Relaxed surfaces of AlSb (Cm)

Miller indices refer to the conventional cell with roughly a = 8.7 Å, b = 8.4 Å, c = 10.2 Å, beta = 102.3°. A slab's termination, or an adsorbate's site, needn't be the most stable one. Unless it was free, the lattice is the bulk crystal's, which may come from another functional.

A (111) slab (18 Al and 18 Sb atoms), relaxed in r2SCAN+rVV10 with the first 12 atoms held:
36
Lattice="6.005 0 0 1.8402 12.5263 0 0 0 27.6659" pbc="T T F"
Sb 5.272 0.974 11.927
Al 6.019 11.116 12.599
Sb 1.474 8.91 12.703
Al 5.777 6.839 13.192
Sb 1.234 4.628 13.278
Al 6.248 2.268 14.082
Al 2.831 9.352 14.933
Sb 4.844 11.16 15.024
Al 2.804 4.946 15.348
Sb 4.207 7.152 15.322
Al 2.103 1.103 15.623
Sb 4.204 2.768 15.739
Sb 0.085 0.126 7.593
Sb 1.553 8.46 8.068
Sb 1.176 4.233 8.431
Al 6.458 10.749 8.737
Al 5.337 2.332 8.785
Al 6.132 6.509 9.1
Al 1.19 0.391 10.032
Sb 3.234 2.179 10.36
Al 2.81 8.646 10.422
Sb 4.439 10.751 10.489
Al 2.389 4.606 10.904
Sb 4.27 6.515 10.939
Sb 6.88 9.915 16.686
Sb 1.225 5.318 17.478
Al 5.75 7.549 17.463
Al 5.55 3.253 18.035
Sb 1.031 1.061 18.078
Al 1.671 11.3 18.851
Al 3.181 5.509 19.261
Al 3.846 10.039 19.555
Al 3.13 1.251 19.67
Sb 4.707 7.566 19.899
Sb 4.351 3.465 20.408
Sb 5.759 11.515 20.704

A (010) slab (18 Al and 18 Sb atoms), relaxed in r2SCAN+rVV10:
36
Lattice="8.652 0 0 2.2379 9.9933 0 0 0 26.6703" pbc="T T F"
Sb 6.063 0.665 7.23
Sb 6.442 8.566 8.06
Al 8.588 6.944 8.25
Al 10.006 9.087 8.542
Sb 4.456 4.807 8.701
Al 6.194 2.756 9.04
Sb 8.566 4.366 8.96
Al 2.36 3.501 9.471
Al 2.388 9.956 10.727
Sb 6.716 7.692 10.82
Sb 2.325 1.446 11.138
Al 4.571 5.994 11.112
Al 8.898 6.101 11.148
Sb 6.628 1.405 11.268
Sb 2.458 7.535 11.875
Al 4.465 0.076 12.051
Al 2.261 3.036 13.335
Al 6.723 2.974 13.335
Sb 4.569 4.484 13.335
Sb 8.754 4.616 13.335
Al 4.465 0.076 14.619
Sb 2.458 7.535 14.795
Sb 6.628 1.405 15.402
Sb 2.325 1.446 15.533
Al 8.898 6.101 15.522
Al 4.571 5.994 15.558
Sb 6.716 7.692 15.85
Al 2.388 9.956 15.944
Al 2.36 3.501 17.2
Al 6.194 2.756 17.631
Sb 8.566 4.366 17.71
Sb 4.456 4.807 17.969
Al 10.006 9.087 18.128
Al 8.588 6.944 18.42
Sb 6.442 8.566 18.61
Sb 6.063 0.665 19.44

A (111) slab (36 Al and 36 Sb atoms), relaxed in r2SCAN+rVV10 with the first 30 atoms held:
72
Lattice="12.01 0 0 1.8402 12.5263 0 0 0 28.6416" pbc="T T F"
Al 6.019 11.116 11.927
Al 12.024 11.116 11.927
Sb 1.474 8.91 12.031
Sb 7.479 8.91 12.031
Al 5.777 6.839 12.521
Al 11.782 6.839 12.521
Sb 1.234 4.628 12.606
Sb 7.239 4.628 12.606
Al 6.248 2.268 13.41
Al 12.253 2.268 13.41
Al 2.831 9.352 14.261
Al 8.836 9.352 14.261
Sb 4.844 11.16 14.352
Sb 10.849 11.16 14.352
Al 2.804 4.946 14.676
Al 8.809 4.946 14.676
Sb 4.207 7.152 14.651
Sb 10.212 7.152 14.651
Al 2.103 1.103 14.951
Al 8.108 1.103 14.951
Sb 4.204 2.768 15.067
Sb 10.209 2.768 15.067
Sb 6.885 9.882 16.043
Sb 12.89 9.882 16.043
Al 5.791 7.498 16.714
Al 11.796 7.498 16.714
Sb 1.246 5.292 16.819
Sb 7.251 5.292 16.819
Al 5.549 3.221 17.308
Al 11.554 3.221 17.308
Sb 5.792 0.27 7.236
Sb 10.908 0.73 7.377
Sb 1.615 8.607 7.437
Sb 7.573 8.346 7.486
Al 12.271 10.755 8.142
Al 6.461 10.638 8.219
Sb 2.237 2.985 8.3
Al 6.733 6.289 8.947
Al 4.212 1.47 8.993
Al 12.745 6.71 9.066
Al 0.948 0.809 9.201
Al 7.197 0.301 9.511
Sb 9.319 1.994 9.505
Al 8.886 8.5 9.794
Al 2.975 8.76 9.754
Sb 4.329 11.067 9.798
Sb 10.377 10.638 9.947
Al 8.421 4.605 10.122
Al 2.27 4.907 10.144
Sb 4.424 6.553 10.226
Sb 10.397 6.406 10.262
Sb 11.312 0.942 11.324
Sb 5.376 0.903 11.353
Sb 7.007 0.978 17.454
Sb 1.175 1.126 17.504
Al 1.821 11.284 18.171
Al 7.588 11.274 18.325
Al 9.108 0.977 19.019
Al 2.582 5.876 19.036
Sb 10.493 7.339 19.137
Sb 4.613 7.673 19.101
Al 8.443 5.496 19.155
Al 9.849 9.99 19.159
Al 4.072 10.33 19.2
Sb 4.316 3.886 19.546
Sb 10.067 3.353 19.589
Al 2.578 1.698 19.79
Sb 11.923 11.367 20.111
Al 0.608 3.567 20.43
Sb 5.813 11.904 20.366
Sb 6.153 5.817 20.767
Sb 12.654 6.275 20.862

A (11-2) slab (18 Al and 18 Sb atoms), relaxed in r2SCAN+rVV10 with the first 12 atoms held:
36
Lattice="6.005 0 0 1.1562 14.4586 0 0 0 24.95" pbc="T T F"
Al 4.179 11.853 11.287
Sb 2.595 9.763 11.392
Al 4.164 7.612 11.456
Sb 3.004 14.267 11.524
Sb 2.819 5.333 11.647
Al 4.864 3.63 11.953
Sb 3.888 1.34 12.989
Al 0.719 5.026 13.288
Al 6.995 13.967 13.309
Sb 5.639 11.702 13.491
Al 1.192 9.534 13.587
Sb 5.627 7.441 13.663
Sb 2.605 5.382 6.869
Sb 2.827 0.898 7.166
Sb 3.234 10.042 7.235
Al 3.923 7.505 7.73
Al 3.805 3.254 7.878
Al 5.879 13.998 8.4
Sb 5.256 11.411 8.841
Al 0.983 0.725 9.127
Al 1.298 9.664 9.104
Al 1.498 5.238 9.314
Sb 5.922 7.394 9.401
Sb 5.88 3.143 9.511
Al 2.853 1.741 15.516
Sb 2.443 14.067 15.534
Sb 1.67 4.169 15.662
Al 4.025 11.918 15.694
Sb 2.586 9.679 15.816
Al 4.495 7.798 16.05
Al 5.31 3.813 16.892
Al 6.19 9.61 16.974
Al 6.531 13.882 17.28
Sb 3.477 5.689 17.351
Sb 4.161 1.668 17.842
Sb 5.217 11.804 18.111

A (40-1) slab (30 Al and 30 Sb atoms), relaxed in r2SCAN+rVV10 with the first 12 atoms held:
60
Lattice="8.3295 0 0 4.1648 19.9871 0 0 0 23.1603" pbc="T T F"
Al 4.165 2.824 11.466
Al 2.824 9.917 11.546
Al 5.505 9.917 11.546
Sb 4.165 14.385 11.478
Sb 2.024 1.322 11.573
Sb 6.306 1.322 11.573
Sb 6.859 7.585 11.58
Sb 9.801 7.585 11.58
Al 6.195 16.082 11.562
Al 10.464 16.082 11.562
Al 8.33 3.033 11.668
Sb 8.33 14.56 11.694
Sb 2.131 1.144 6.945
Sb 6.199 1.144 6.945
Sb 2.712 7.358 6.996
Sb 5.618 7.358 6.996
Sb 8.33 14.081 7.024
Sb 4.165 14.609 6.971
Al 8.33 2.439 7.654
Al 6.402 15.624 7.843
Al 10.257 15.624 7.843
Al 4.165 2.481 7.864
Al 7.007 9.242 8.119
Al 9.652 9.242 8.119
Al 4.165 13.01 9.113
Al 1.343 0.048 9.29
Al 6.986 0.048 9.29
Sb 8.33 4.467 9.344
Al 2.051 6.136 9.301
Al 6.279 6.136 9.301
Sb 6.232 11.391 9.415
Sb 10.427 11.391 9.415
Sb 4.165 4.559 9.498
Al 8.33 13.011 9.504
Sb 6.867 17.666 9.46
Sb 9.792 17.666 9.46
Sb 4.165 4.479 13.549
Sb 6.225 11.361 13.709
Sb 10.434 11.361 13.709
Sb 5.618 17.642 13.698
Sb 11.041 17.642 13.698
Al 2.817 0.033 13.816
Al 5.512 0.033 13.816
Al 2.105 6.118 13.835
Al 6.225 6.118 13.835
Al 8.33 12.959 13.782
Sb 8.33 4.524 13.897
Al 4.165 13.002 13.926
Al 6.997 9.21 15.007
Al 9.662 9.21 15.007
Al 8.33 2.32 15.326
Al 6.124 15.603 15.32
Al 10.535 15.603 15.32
Al 4.165 2.558 15.388
Sb 2.717 7.327 16.149
Sb 5.612 7.327 16.149
Sb 8.33 14.425 16.055
Sb 2.132 1.133 16.187
Sb 6.198 1.133 16.187
Sb 4.165 14.208 16.309

A (010) slab (36 Al and 36 Sb atoms), relaxed in r2SCAN+rVV10 with the first 32 atoms held:
72
Lattice="8.652 0 0 -4.1762 19.9865 0 0 0 26.7743" pbc="T T F"
Al 6.614 2.904 11.305
Al 2.088 3.115 11.305
Sb 4.451 4.472 11.305
Sb -0.091 4.649 11.305
Al 0.2 12.897 11.305
Al 4.326 13.108 11.305
Sb -1.964 14.465 11.305
Sb 2.147 14.642 11.305
Al 4.349 0.004 12.645
Al -2.065 9.998 12.645
Sb 2.209 7.666 12.776
Sb 4.447 17.659 12.776
Sb 2.169 1.403 13.329
Al 4.379 6.169 13.335
Sb 4.407 11.396 13.329
Al -2.035 16.162 13.335
Sb 6.495 1.403 13.446
Al 0.053 6.169 13.439
Sb 0.081 11.396 13.446
Al 2.291 16.162 13.439
Sb 6.535 7.666 13.999
Sb 0.121 17.659 13.999
Al 0.023 0.004 14.129
Al 2.261 9.998 14.129
Al 2.288 2.904 15.47
Al 6.414 3.115 15.47
Sb 0.125 4.472 15.47
Sb 4.235 4.649 15.47
Al 4.526 12.897 15.47
Al 0 13.108 15.47
Sb 2.362 14.465 15.47
Sb -2.179 14.642 15.47
Sb 0.069 4.864 6.91
Sb 4.281 4.959 6.857
Al 2.215 3.593 7.622
Al 6.464 3.76 7.656
Sb 0.065 17.724 8.334
Sb 6.488 7.831 8.554
Sb 6.349 1.443 9.01
Sb -0.015 11.496 9.086
Sb 2.315 1.448 9.157
Al -0.107 6.335 9.2
Sb 4.531 11.572 9.153
Al 4.501 6.249 9.258
Al -0.005 0.367 9.461
Al 2.264 10.359 9.596
Al 2.028 16.571 9.604
Al -1.81 16.47 9.678
Sb 2.218 7.655 9.882
Sb 4.447 17.73 9.885
Al -2.074 9.998 10.042
Al 0.18 19.86 10.037
Al 0.015 0.005 16.733
Al 2.268 9.867 16.737
Sb 6.535 7.737 16.889
Sb 0.13 17.648 16.892
Al 0.278 6.477 17.096
Al 4.352 0.365 17.178
Al 4.116 6.578 17.17
Al -2.093 10.36 17.313
Al 2.413 16.242 17.516
Sb 6.619 1.579 17.621
Sb 0.227 11.441 17.617
Al -2.195 16.329 17.574
Sb 2.073 1.502 17.689
Sb 4.261 11.436 17.765
Sb 4.4 17.824 18.22
Sb 2.153 7.731 18.44
Al 4.376 13.754 19.119
Al 0.127 13.586 19.152
Sb -2.019 14.857 19.864
Sb 2.193 14.952 19.917
